Relaxed structures from a DFT study of one N2 molecule in amorphous Ta2O5

They can include metastable forms, forms that only their symmetry keeps from distorting, and reference structures, such as a clean host or a free molecule. Many lattices were held, and may come from another functional. Learned potentials proposed many of the starting structures, and made any amorphous part.

A cell of the film with one added N2 (2 N, 75 O and 30 Ta atoms), relaxed in r2SCAN+rVV10:
107
Lattice="11.4141 -0.3485 -0.2164 -0.3485 11.3218 0.1298 -0.2164 0.1297 11.1286" pbc="T T T"
O 3.333 2.267 0.009
O 9.577 10.365 -0.015
O 10.33 6.468 0.102
O 8.67 4.291 0.194
Ta 8.597 0.548 0.511
Ta 5.019 10.033 0.53
Ta 0.34 0.05 0.561
O 6.138 5.516 0.693
O 6.881 10.738 0.991
O -0.077 3.696 1.127
Ta 6.93 3.774 1.221
O 7.836 2.04 1.327
Ta 10.347 4.902 1.272
O 8.658 8.275 1.424
O 10.314 0.755 1.511
O 5.22 3.032 1.536
O 5.23 8.654 1.824
O 1.506 1.698 1.903
Ta 3.365 2.607 1.927
O 4.314 11.186 1.982
O 0.59 5.956 2.134
O 2.773 4.322 2.19
O 0.566 10.514 2.285
O 4.143 6.569 2.725
Ta -0.036 2.514 2.756
O 9.928 3.522 2.784
O 9.338 5.96 2.783
O 7.404 4.317 2.885
Ta 2.323 6.105 2.905
O 2.057 8.016 2.904
O 10.834 8.1 3.044
Ta 8.998 7.902 3.315
O 3.726 1.768 3.54
Ta 5.298 7.936 3.543
O 7.099 7.491 3.709
Ta 1.078 9.385 3.728
Ta 4.613 0.011 3.781
O 8.747 9.844 3.839
O 10.666 1.03 4.037
O 0.901 3.417 4.131
N 5.055 4.246 4.099
O 5.348 9.768 4.11
O 2.598 10.439 4.078
Ta 8.92 4.518 4.188
N 5.42 5.266 4.342
O 6.219 1.107 4.357
O 2.07 5.758 4.738
O 8.386 2.869 4.923
O 10.597 4.817 5.101
Ta 9.611 10.895 5.084
O 4.121 7.785 5.158
O -0.074 10.252 5.158
O 9.511 7.588 5.258
O 7.911 5.466 5.504
O 1.278 8.191 5.675
Ta 7.019 1.917 5.787
O 4.251 0.051 5.854
Ta 0.842 4.317 5.861
O 8.613 0.557 6.033
O 2.545 3.271 6.218
O 5.7 3.169 6.337
Ta 2.887 6.969 6.27
O 4.085 5.452 6.512
Ta -0.306 8.861 6.734
Ta 8.615 6.619 6.824
O 9.781 9.878 6.767
O -0.03 3.328 7.147
O 7.339 7.88 7.099
Ta 4.059 3.66 7.159
O 1.496 5.665 7.211
O 6.521 0.685 7.307
O 10.36 7.052 7.526
O 8.025 2.621 7.701
Ta 4.405 11.207 7.688
O 5.197 9.494 7.85
Ta 8.552 0.652 8.08
O 3.03 7.448 8.085
O 10.352 0.952 8.183
O 4.257 1.812 8.156
O 0.718 9.429 8.168
O 8.198 5.333 8.257
O 1.795 2.007 8.694
O 7.687 10.276 8.723
O 2.762 10.729 8.697
Ta 6.608 8.637 8.828
O 3.815 4.517 8.876
Ta 0.118 2.841 9.064
O 5.834 6.787 9.091
Ta 2.091 6.041 9.239
Ta 8.166 3.77 9.256
O 9.989 3.545 9.412
O 1.067 4.509 9.578
O 8.384 8.014 9.626
Ta 3.166 1.203 9.738
O 8.182 1.46 9.908
Ta 1.64 9.429 9.885
O 6.294 3.859 10.003
O 1.192 7.509 9.968
O 4.869 0.279 10.184
Ta 5.105 5.497 10.153
O 5.898 9.074 10.473
O 0.002 1.741 10.634
O 3.369 6.109 10.683
O 1.529 11.292 10.804
O 3.201 9.251 10.922
O -0.086 9.564 10.936
Ta 9.502 8.351 11.018

A cell of the film with one added N2 (2 N, 75 O and 30 Ta atoms), relaxed in r2SCAN+rVV10:
107
Lattice="11.4141 -0.3485 -0.2164 -0.3485 11.3218 0.1298 -0.2164 0.1297 11.1286" pbc="T T T"
Ta 9.78 8.18 -0.092
O 3.415 2.186 0.021
O 9.61 10.311 0.005
O 10.419 6.428 0.142
O 8.667 4.252 0.265
Ta 0.38 0.004 0.54
Ta 5.052 9.976 0.515
Ta 8.607 0.51 0.551
O 6.176 5.455 0.711
O 6.895 10.684 1.049
O -0.04 3.654 1.143
Ta 6.952 3.757 1.339
Ta 10.395 4.866 1.309
O 7.857 2.001 1.375
O 8.691 8.222 1.429
O 10.359 0.723 1.467
O 5.257 2.976 1.565
O 5.11 8.524 1.795
O 1.547 1.625 1.938
Ta 3.411 2.506 1.938
O 4.31 11.144 1.948
O 2.801 4.227 2.155
O 0.63 10.401 2.223
O 0.62 5.855 2.277
Ta -0.013 2.472 2.757
O 9.929 3.472 2.797
O 9.317 5.88 2.785
O 2.213 7.899 2.829
Ta 2.427 5.98 2.93
O 4.317 6.292 3.031
O 10.89 7.972 2.971
O 7.292 4.259 3.053
Ta 9.046 7.851 3.316
Ta 5.347 7.875 3.526
O 3.83 1.741 3.581
Ta 1.155 9.248 3.648
O 7.137 7.408 3.698
Ta 4.669 -0.066 3.755
O 10.626 0.931 3.926
O 8.798 9.75 3.898
O 5.446 9.74 4.035
O 2.631 10.365 4.039
O 0.89 3.327 4.189
Ta 8.917 4.471 4.214
O 6.329 1.009 4.287
O 2.101 5.686 4.745
O 8.506 2.785 4.946
O -0.053 10.051 5.05
O 10.614 4.795 5.113
Ta 9.708 10.822 5.109
O 9.559 7.464 5.24
O 4.216 7.842 5.184
O 7.916 5.377 5.568
O 1.368 8.088 5.599
Ta 7.085 1.837 5.721
Ta 0.852 4.316 5.878
O 4.029 11.248 5.945
O 8.718 0.487 6.062
O 5.73 3.093 6.135
O 2.587 3.286 6.215
Ta 2.995 6.929 6.227
N 0.675 0.786 6.303
O 4.218 5.411 6.333
N 1.779 0.81 6.426
Ta -0.235 8.717 6.673
Ta 8.657 6.545 6.849
O 9.873 9.73 6.751
Ta 4.155 3.659 7.051
O 7.41 7.839 7.126
O 0.006 3.351 7.204
O 1.579 5.643 7.205
O 6.589 0.654 7.272
O 10.431 6.939 7.504
O 8.052 2.6 7.734
Ta 4.478 11.175 7.67
O 5.262 9.471 7.905
O 3.169 7.371 8.037
Ta 8.598 0.649 8.1
O 4.318 1.786 8.108
O 0.836 9.321 8.071
O 10.394 0.952 8.23
O 8.241 5.296 8.308
O 1.855 2.059 8.746
O 7.756 10.256 8.732
O 2.801 10.732 8.653
O 3.912 4.536 8.77
Ta 6.689 8.61 8.85
Ta 0.155 2.862 9.121
O 5.914 6.762 9.126
Ta 2.179 6.008 9.209
Ta 8.19 3.728 9.305
O 10.022 3.53 9.487
O 1.117 4.517 9.602
O 8.466 7.968 9.636
Ta 3.23 1.179 9.702
Ta 1.683 9.416 9.823
O 8.207 1.423 9.949
O 1.283 7.487 9.915
O 6.315 3.811 9.985
Ta 5.174 5.445 10.145
O 4.929 0.211 10.161
O 5.992 9.03 10.512
O 0.073 1.72 10.652
O 3.43 6.028 10.68
O 3.253 9.218 10.838
O 1.57 11.266 10.755
O -0.051 9.537 10.863

A cell of the film with one added N2 (2 N, 75 O and 30 Ta atoms), relaxed in r2SCAN+rVV10:
107
Lattice="11.4141 -0.3485 -0.2164 -0.3485 11.3218 0.1298 -0.2164 0.1297 11.1286" pbc="T T T"
Ta 9.765 8.303 0.05
O 3.309 2.333 0.056
O 9.561 10.433 0.063
O 10.392 6.543 0.239
O 8.623 4.35 0.285
Ta 5.018 10.129 0.476
Ta 0.326 0.14 0.571
Ta 8.542 0.659 0.563
O 6.197 5.621 0.629
O 6.83 10.841 1.054
O -0.117 3.737 1.183
Ta 6.86 3.897 1.314
O 7.749 2.134 1.384
Ta 10.364 4.974 1.387
O 10.253 0.833 1.533
O 8.59 8.344 1.5
O 5.131 3.187 1.57
O 5.13 8.572 1.651
O 1.449 1.71 1.931
Ta 3.304 2.649 1.991
O 4.278 11.087 1.989
O 0.578 5.916 2.344
O 0.473 10.548 2.289
O 2.627 4.286 2.407
O 4.222 6.252 2.438
O 1.964 8.055 2.583
Ta -0.113 2.546 2.771
O 9.857 3.56 2.846
O 9.246 5.964 2.849
O 7.186 4.403 3.034
Ta 2.394 6.196 2.999
O 10.737 8.085 2.993
Ta 5.176 7.753 3.253
Ta 8.885 7.909 3.381
O 3.78 1.714 3.525
O 6.991 7.389 3.596
Ta 1.001 9.319 3.616
O 8.607 9.82 3.922
Ta 4.186 11.2 3.936
O 10.535 1.011 4.019
O 5.079 9.513 4.054
O 2.472 10.43 4.092
Ta 8.779 4.535 4.241
O 6.253 0.868 4.307
O 0.787 3.284 4.256
O 3.515 7.382 4.422
O 1.814 5.654 4.759
O 8.301 2.84 4.903
O -0.145 10.227 5.085
Ta 9.565 10.883 5.1
O 10.467 4.807 5.174
O 9.501 7.622 5.282
O 7.881 5.521 5.599
O 1.224 8.187 5.573
Ta 6.938 1.833 5.696
O 4.305 -0.064 5.885
Ta 0.709 4.297 5.865
O 8.603 0.574 6.084
O 5.572 3.095 6.051
Ta 2.741 6.871 6.145
N 5.739 7.334 6.113
O 4.026 5.412 6.218
O 2.439 3.269 6.296
N 4.954 8.115 6.254
Ta -0.284 8.908 6.704
O 9.848 9.935 6.809
Ta 8.708 6.632 6.912
Ta 4.039 3.687 7.035
O -0.136 3.393 7.247
O 1.459 5.7 7.185
O 6.504 0.78 7.328
O 7.655 8.063 7.294
O 10.476 7.044 7.503
Ta 4.752 -0.043 7.628
O 8 2.736 7.754
O 3.043 7.407 7.942
Ta 8.555 0.808 8.104
O 4.243 1.9 8.139
O 0.807 9.444 8.106
O 5.272 9.641 8.088
O 10.345 1.043 8.251
O 8.223 5.419 8.359
O 1.768 2.099 8.736
O 3.894 4.657 8.713
O 2.715 10.866 8.697
O 7.74 10.438 8.845
Ta 6.755 8.765 8.966
Ta 0.098 2.976 9.131
O 5.895 6.92 9.063
Ta 2.139 6.123 9.198
Ta 8.159 3.835 9.352
O 9.998 3.666 9.512
O 1.111 4.599 9.589
Ta 3.134 1.317 9.743
O 8.485 8.094 9.763
O 1.253 7.598 9.929
Ta 1.625 9.531 9.867
O 8.175 1.598 9.973
O 6.263 3.924 9.987
O 4.883 0.348 10.14
Ta 5.163 5.59 10.081
O 3.421 6.152 10.624
O 6.04 9.127 10.612
O 1.883 0.062 10.7
O -0.022 1.831 10.672
O 3.241 9.332 10.795
O -0.079 9.658 10.933

A cell of the film with one added N2 (2 N, 75 O and 30 Ta atoms), relaxed in r2SCAN+rVV10:
107
Lattice="10.9757 0.3254 0.1783 0.3258 10.6961 0.3065 0.1779 0.3026 11.4036" pbc="T T T"
Ta 8.615 6.435 0.333
O 10.549 2.42 0.426
O 1.53 10.475 0.375
O 1.087 4.445 0.457
O 7.25 2.139 0.632
Ta 4.279 5.99 0.785
O 10.352 6.9 1.134
O 3.367 4.553 1.447
O 2.308 7.073 1.414
O 7.558 7.649 1.443
O 6.641 10.245 1.403
Ta 0.43 0.714 1.536
O 9.376 0.693 1.59
O 4.711 1.643 1.72
O 7.915 5.157 1.734
O 1.697 2.043 1.778
Ta 6 8.605 1.935
O 4.07 9.073 2.094
Ta 1.751 3.875 2.282
O 5.135 6.535 2.505
Ta 2.462 8.375 2.824
O 1.564 9.993 2.922
O 11 4.878 2.965
Ta 8.654 1.063 3.398
O 6.795 1.163 3.429
O 8.714 3.036 3.412
O 3.337 3.112 3.443
Ta 5.096 2.096 3.527
O 6.101 3.703 3.481
Ta 7.827 4.64 3.474
O 0.746 7.452 3.524
O 10.716 1.417 3.562
O 2.12 5.173 3.791
O 6.118 8.637 3.871
O 9.032 9.886 4.225
O 9.183 5.945 4.257
O 3.41 7.711 4.271
Ta 11.207 6.176 4.41
O 4.705 0.279 4.627
O 1.18 2.829 4.594
Ta 4.991 6.628 4.577
O 6.837 5.949 4.746
Ta 2.756 3.82 5.239
Ta 0.247 1.227 5.297
O 9.06 1.211 5.342
O 4.423 2.543 5.389
O 4.114 5.223 5.405
Ta 6.098 9.394 5.697
O 2.088 0.724 5.788
O 1.019 5.085 5.931
O 7.915 8.356 6.049
O 8.503 4.346 6.128
O 10.284 7.132 6.055
O 5.285 7.703 6.089
Ta 9.293 9.965 6.134
O 11.132 10.306 6.132
Ta 8.39 6.354 6.159
N 1.963 8.323 6.217
Ta 3.836 0.964 6.427
O 7.331 10.718 6.463
O 10.619 2.573 6.89
N 2.487 8.939 6.977
O 2.854 3.081 7.074
O 4.904 9.935 7.141
O 6.949 6.252 7.444
O 8.166 2.101 7.611
Ta 0.322 6.045 7.589
O 2.317 6.307 7.661
O 5.302 1.696 7.764
Ta 9.279 3.683 7.807
O 9.373 5.814 7.857
Ta 6.955 0.795 8.086
O 9.086 10.198 8.153
O 3.097 0.893 8.343
O 10.923 8.18 8.257
O 4.75 4.549 8.493
O 11.159 4.465 8.505
O 0.701 10.533 8.825
Ta 3.461 2.782 8.956
O 7.648 4.123 8.953
Ta 3.488 5.926 8.987
O 4.994 7.187 8.998
O 6.683 9.661 9.038
Ta 6.506 5.527 9.12
Ta 10.263 9.449 9.544
O 2.511 4.328 9.617
O 3.288 9.257 9.645
O 9.776 2.848 9.655
O 0.675 6.031 9.725
O 1.773 2.124 9.852
Ta 5.154 9.053 9.895
Ta 2.125 10.762 9.914
O 7.205 1.26 9.956
Ta 0.338 3.889 10.301
O 7.513 6.535 10.331
O 4.687 2.56 10.386
O 9.279 8.218 10.505
O 0.889 8.614 10.582
O 3.1 6.649 10.72
O 9.772 10.858 10.846
O 5.118 10.684 10.911
O 9.735 5.117 11.007
O 5.408 5.341 10.956
Ta 9.006 1.847 11.126
Ta 1.132 6.941 11.362
Ta 5.792 1.443 11.498
O 5.383 8.096 11.571

A cell of the film with one added N2 (2 N, 75 O and 30 Ta atoms), relaxed in r2SCAN+rVV10:
107
Lattice="10.9757 0.3254 0.1783 0.3258 10.6961 0.3065 0.1779 0.3026 11.4036" pbc="T T T"
O 10.58 2.398 0.367
O 1.111 4.408 0.399
O 1.579 10.527 0.379
O 7.173 2.219 0.561
Ta 4.303 5.999 0.764
O 10.374 6.734 1.062
O 6.656 10.225 1.341
O 3.373 4.556 1.399
O 2.309 7.097 1.409
O 7.493 7.541 1.395
Ta 0.369 0.678 1.546
O 9.253 0.979 1.682
O 4.692 1.597 1.708
O 7.974 5.079 1.712
O 1.613 2.023 1.81
Ta 6.021 8.598 1.927
N 10.42 9.408 1.874
O 4.111 9.059 2.124
Ta 1.766 3.863 2.228
N 9.706 8.706 2.358
O 5.095 6.537 2.521
Ta 2.502 8.382 2.861
O 1.666 10.022 2.929
O 11.025 4.841 2.965
O 6.796 1.199 3.443
O 3.326 3.102 3.389
O 6.083 3.706 3.444
Ta 8.653 1.123 3.548
Ta 5.081 2.089 3.504
Ta 7.802 4.657 3.478
O 10.73 1.326 3.627
O 8.724 3.08 3.629
O 0.809 7.425 3.577
O 2.128 5.137 3.777
O 6.168 8.648 3.864
Ta 0.247 5.823 4.24
O 9.196 5.949 4.254
O 8.97 9.934 4.327
O 3.392 7.76 4.374
O 4.724 0.263 4.628
Ta 4.964 6.625 4.591
O 1.221 2.725 4.685
O 6.835 5.956 4.723
Ta 2.747 3.794 5.21
O 4.376 2.509 5.347
Ta 0.271 1.135 5.373
O 4.12 5.21 5.418
O 9.143 1.141 5.482
Ta 6.109 9.386 5.694
O 2.083 0.587 5.889
O 1.03 5.091 5.936
O 10.303 7.17 6.042
O 8.511 4.347 6.13
O 5.329 7.682 6.091
O 7.934 8.326 6.087
O 11.204 10.162 6.147
Ta 8.398 6.35 6.154
Ta 9.359 9.869 6.218
Ta 3.837 0.925 6.433
O 7.335 10.678 6.489
O 10.643 2.543 6.933
O 2.854 3.078 7.051
O 4.849 9.88 7.125
O 6.933 6.215 7.41
O 8.149 2.129 7.596
Ta 0.323 6.106 7.584
O 2.291 6.588 7.573
O 5.307 1.694 7.722
Ta 9.292 3.69 7.792
O 9.377 5.845 7.844
Ta 6.968 0.804 8.071
O 9.086 10.241 8.202
O 10.838 8.233 8.265
O 3.125 0.928 8.363
O 11.16 4.497 8.466
O 4.704 4.613 8.46
Ta 3.476 2.839 8.916
O 7.645 4.129 8.939
Ta 3.433 6.029 8.891
O 0.692 10.563 8.894
O 4.989 7.196 8.98
O 6.653 9.671 9.036
Ta 6.488 5.521 9.091
O 2.487 4.396 9.5
O 9.779 2.837 9.62
O 3.248 9.258 9.56
Ta 10.252 9.477 9.62
O 0.705 6.071 9.673
O 1.785 2.187 9.83
O 7.199 1.244 9.946
Ta 5.119 9.076 9.876
Ta 2.155 10.803 9.924
Ta 0.373 3.858 10.243
O 7.546 6.551 10.245
O 4.69 2.596 10.359
O 9.269 8.255 10.582
O 0.865 8.607 10.625
O 3.124 6.641 10.685
O 9.74 5.078 10.926
O 5.046 10.705 10.889
O 9.765 10.899 10.943
O 5.483 5.354 10.987
Ta 8.972 1.916 11.126
Ta 1.168 6.918 11.347
Ta 5.77 1.451 11.471
O 5.351 8.12 11.552
Ta 8.785 6.654 11.684

A cell of the film with one added N2 (2 N, 75 O and 30 Ta atoms), relaxed in r2SCAN+rVV10:
107
Lattice="10.9757 0.3254 0.1783 0.3258 10.6961 0.3065 0.1779 0.3026 11.4036" pbc="T T T"
O 1.097 4.498 0.447
O 10.52 2.454 0.519
O 1.574 10.512 0.452
O 7.223 2.11 0.613
Ta 4.337 6 0.758
O 10.373 6.962 1.107
O 2.354 7.17 1.389
O 7.567 7.698 1.367
O 6.603 10.24 1.397
O 3.352 4.639 1.489
Ta 0.437 0.761 1.592
O 9.378 0.684 1.651
O 4.655 1.562 1.665
O 7.935 5.214 1.675
O 1.67 2.127 1.789
Ta 5.984 8.601 1.959
O 4.087 9.107 2.123
Ta 1.74 3.956 2.271
O 5.145 6.562 2.49
Ta 2.463 8.438 2.866
O 10.987 4.951 2.953
O 1.628 10.092 3.017
O 5.99 3.701 3.216
Ta 5.057 2.057 3.42
O 3.283 3.114 3.4
O 8.646 3.062 3.412
Ta 7.712 4.649 3.375
O 0.755 7.493 3.402
Ta 8.654 1.089 3.493
O 6.773 1.204 3.484
O 10.71 1.488 3.596
O 2.035 5.145 3.912
O 6.096 8.588 3.885
O 8.922 9.865 4.159
O 9.142 5.81 4.343
O 3.34 7.707 4.321
Ta 11.118 6.278 4.382
Ta 4.946 6.601 4.584
O 6.798 5.901 4.703
O 1.171 2.765 4.824
O 4.995 10.879 4.953
Ta 2.763 3.732 5.211
Ta 0.258 1.04 5.342
O 4.306 2.403 5.296
O 9.136 1.071 5.372
O 4.133 5.151 5.385
O 10.026 7.708 5.636
N 6.877 3.359 5.669
Ta 6.017 9.343 5.725
O 2.081 0.529 5.861
O 0.668 5.377 5.99
Ta 9.386 9.632 5.99
O 11.234 10.112 5.979
O 5.22 7.617 6.108
O 7.713 8.296 6.062
Ta 8.415 6.444 6.173
O 7.323 10.609 6.445
Ta 3.81 0.867 6.458
N 6.213 3.623 6.52
O 8.92 4.52 6.508
O 10.729 2.298 7.046
O 2.906 3.047 7.074
O 4.817 9.817 7.21
O 6.949 6.109 7.417
O 2.395 6.434 7.541
O 8.222 1.924 7.643
O 5.366 1.516 7.709
Ta 0.342 6.206 7.754
O 9.433 6.642 7.808
Ta 9.387 3.388 7.905
Ta 6.978 0.599 8.045
O 9.157 10.031 8.026
O 11.3 8.399 8.226
O 3.09 0.905 8.395
O 4.715 4.551 8.572
O 10.949 4.583 8.562
Ta 3.464 5.971 8.93
O 0.716 10.646 8.898
Ta 3.394 2.806 8.98
O 7.769 4.107 8.986
O 5.03 7.143 9.001
Ta 6.549 5.454 9.121
O 6.744 9.528 9.056
O 2.409 4.366 9.519
Ta 10.333 9.503 9.478
O 3.275 9.22 9.558
O 0.741 6.12 9.735
O 9.845 2.781 9.779
Ta 5.137 8.999 9.843
O 7.192 1.172 9.948
O 1.758 2.143 9.914
Ta 2.154 10.737 9.982
Ta 0.321 3.909 10.349
O 7.532 6.567 10.269
O 4.669 2.554 10.361
O 9.407 8.181 10.383
O 0.966 8.716 10.617
O 3.13 6.62 10.709
O 5.094 10.656 10.832
O 9.759 10.811 10.853
O 9.756 5.163 11.021
O 5.512 5.302 11.027
Ta 9.007 1.782 11.217
Ta 5.787 1.391 11.411
Ta 1.182 7.042 11.4
O 5.355 8.114 11.559
Ta 8.808 6.816 11.671

A cell of the film with one added N2 (2 N, 75 O and 30 Ta atoms), relaxed in r2SCAN+rVV10:
107
Lattice="10.9757 0.3254 0.1783 0.3258 10.6961 0.3065 0.1779 0.3026 11.4036" pbc="T T T"
O 10.544 2.415 0.543
O 1.087 4.472 0.498
O 1.64 10.479 0.491
O 7.231 2.048 0.6
Ta 4.325 6.029 0.754
O 10.383 6.961 1.117
O 7.617 7.748 1.343
O 2.367 7.221 1.372
O 6.622 10.242 1.397
O 3.326 4.701 1.525
O 9.454 0.534 1.583
Ta 0.493 0.745 1.613
O 7.825 5.288 1.639
O 4.677 1.566 1.685
O 1.697 2.138 1.846
Ta 6.015 8.595 1.955
O 4.128 9.117 2.115
Ta 1.758 3.963 2.326
O 5.183 6.559 2.48
O 8.501 2.899 2.825
Ta 2.508 8.461 2.873
O 10.982 4.934 3.027
O 1.728 10.138 3.079
Ta 7.736 4.566 3.284
Ta 8.627 0.966 3.362
O 3.394 3.191 3.404
O 6.049 3.657 3.365
O 0.788 7.535 3.41
O 6.745 1.115 3.511
Ta 5.063 2.01 3.468
O 10.663 1.413 3.564
O 6.112 8.582 3.885
O 2.019 5.143 3.993
O 8.877 9.772 4.086
O 9.122 5.945 4.308
O 3.384 7.674 4.292
Ta 11.101 6.345 4.399
Ta 5.017 6.588 4.581
O 6.826 5.818 4.734
O 1.436 2.584 4.78
N 9.044 3.679 4.857
O 4.893 10.881 4.93
N 10.058 3.249 5
Ta 2.857 3.749 5.231
O 9.043 1.019 5.264
Ta 0.231 1.064 5.374
O 4.408 2.427 5.356
O 4.2 5.165 5.419
O 10.011 7.769 5.638
Ta 5.965 9.372 5.712
O 2.024 0.492 5.969
O 0.51 5.365 6.005
Ta 9.33 9.66 5.955
O 11.186 10.162 5.99
O 5.215 7.635 6.104
O 7.671 8.33 6.073
Ta 8.376 6.498 6.172
O 7.253 10.636 6.434
Ta 3.759 0.893 6.47
O 8.778 4.637 6.74
O 10.648 2.28 7.103
O 2.892 3.017 7.079
O 4.791 9.854 7.216
O 8.127 1.98 7.538
O 6.916 6.16 7.456
O 2.354 6.341 7.514
O 5.296 1.608 7.754
O 9.409 6.761 7.817
Ta 6.896 0.66 8.027
Ta 9.284 3.386 8.026
Ta 11.264 6.523 7.961
O 9.14 10.049 7.989
O 0.386 8.076 8.064
O 3.081 0.886 8.425
O 4.703 4.543 8.534
O 10.892 4.594 8.609
Ta 3.429 5.941 8.921
O 0.702 10.655 8.911
Ta 3.401 2.778 8.994
O 4.985 7.139 9.006
O 6.709 9.557 9.021
O 7.692 4.079 9.078
Ta 6.51 5.481 9.133
Ta 10.323 9.511 9.415
O 2.404 4.34 9.539
O 3.268 9.209 9.561
O 9.833 2.762 9.821
O 0.742 6.114 9.764
Ta 5.13 8.995 9.833
O 7.149 1.182 9.907
O 1.752 2.125 9.932
Ta 2.142 10.715 10.002
O 7.515 6.587 10.273
O 9.438 8.166 10.348
O 4.651 2.566 10.395
Ta 0.329 3.904 10.397
O 0.962 8.753 10.624
O 3.108 6.613 10.705
O 5.082 10.647 10.842
O 9.706 10.79 10.796
O 5.472 5.304 11.022
O 9.751 5.149 11.066
Ta 9.027 1.732 11.249
Ta 5.771 1.377 11.417
Ta 1.183 7.085 11.399
Ta 8.82 6.84 11.648
O 5.377 8.113 11.552

A cell of the film (75 O and 30 Ta atoms), relaxed in r2SCAN+rVV10:
105
Lattice="10.9757 0.3254 0.1783 0.3258 10.6961 0.3065 0.1779 0.3026 11.4036" pbc="T T T"
O 1.087 4.464 0.438
O 1.556 10.516 0.411
O 10.525 2.439 0.476
O 7.222 2.133 0.603
Ta 4.302 5.997 0.758
O 10.36 6.925 1.113
O 2.34 7.133 1.388
O 7.545 7.652 1.396
O 6.604 10.227 1.37
O 3.35 4.609 1.484
Ta 0.425 0.748 1.567
O 9.365 0.712 1.657
O 4.705 1.602 1.683
O 7.959 5.159 1.711
O 1.673 2.1 1.788
Ta 5.979 8.596 1.948
O 4.076 9.1 2.116
Ta 1.735 3.928 2.27
O 5.115 6.555 2.498
Ta 2.46 8.414 2.852
O 10.989 4.933 2.966
O 1.591 10.051 2.963
O 3.312 3.083 3.414
O 6.059 3.687 3.375
Ta 7.763 4.653 3.442
O 0.749 7.482 3.425
Ta 8.683 1.059 3.518
O 6.809 1.163 3.457
Ta 5.105 2.051 3.472
O 10.73 1.479 3.591
O 8.65 3.049 3.58
O 2.06 5.144 3.885
O 6.094 8.611 3.876
O 8.991 9.845 4.2
O 9.159 5.875 4.349
O 3.338 7.723 4.328
Ta 11.141 6.261 4.398
Ta 4.945 6.62 4.596
O 6.792 5.895 4.731
O 1.182 2.792 4.777
O 5.017 10.943 4.938
Ta 2.799 3.743 5.196
Ta 0.28 1.084 5.338
O 4.434 2.5 5.344
O 9.18 1.043 5.401
O 4.102 5.203 5.423
Ta 6.045 9.373 5.712
O 2.12 0.588 5.831
O 10.084 7.676 5.753
O 0.709 5.324 5.99
O 7.733 8.306 6.047
Ta 9.463 9.632 6.044
O 11.296 10.128 6.01
O 5.227 7.664 6.104
Ta 8.381 6.444 6.186
Ta 3.841 0.934 6.441
O 8.691 4.439 6.381
O 7.33 10.634 6.453
O 10.712 2.373 7.005
O 2.895 3.028 7.046
O 4.847 9.882 7.186
O 6.906 6.147 7.42
O 8.222 1.931 7.619
O 2.372 6.48 7.556
O 5.359 1.626 7.73
Ta 0.323 6.19 7.73
Ta 9.315 3.442 7.836
O 9.394 6.481 7.825
Ta 6.944 0.646 8.036
O 9.147 10.033 8.046
O 11.21 8.367 8.235
O 3.108 0.913 8.376
O 4.725 4.555 8.503
O 10.942 4.558 8.528
Ta 3.467 5.979 8.908
O 0.699 10.624 8.889
Ta 3.423 2.813 8.956
O 7.734 4.114 8.957
O 5.019 7.162 9.002
Ta 6.526 5.47 9.114
O 6.717 9.57 9.056
O 2.425 4.372 9.484
Ta 10.299 9.49 9.521
O 3.264 9.232 9.551
O 9.806 2.785 9.732
O 0.707 6.085 9.721
O 7.191 1.196 9.939
O 1.763 2.155 9.876
Ta 5.124 9.023 9.857
Ta 2.15 10.763 9.948
Ta 0.307 3.891 10.307
O 7.516 6.545 10.294
O 4.668 2.57 10.364
O 9.365 8.171 10.418
O 0.935 8.671 10.614
O 3.11 6.613 10.692
O 5.073 10.674 10.847
O 9.746 10.81 10.876
O 9.739 5.136 11.011
O 5.464 5.31 11
Ta 8.995 1.803 11.187
Ta 5.783 1.413 11.429
Ta 1.162 7 11.389
O 5.343 8.111 11.559
Ta 8.793 6.769 11.695
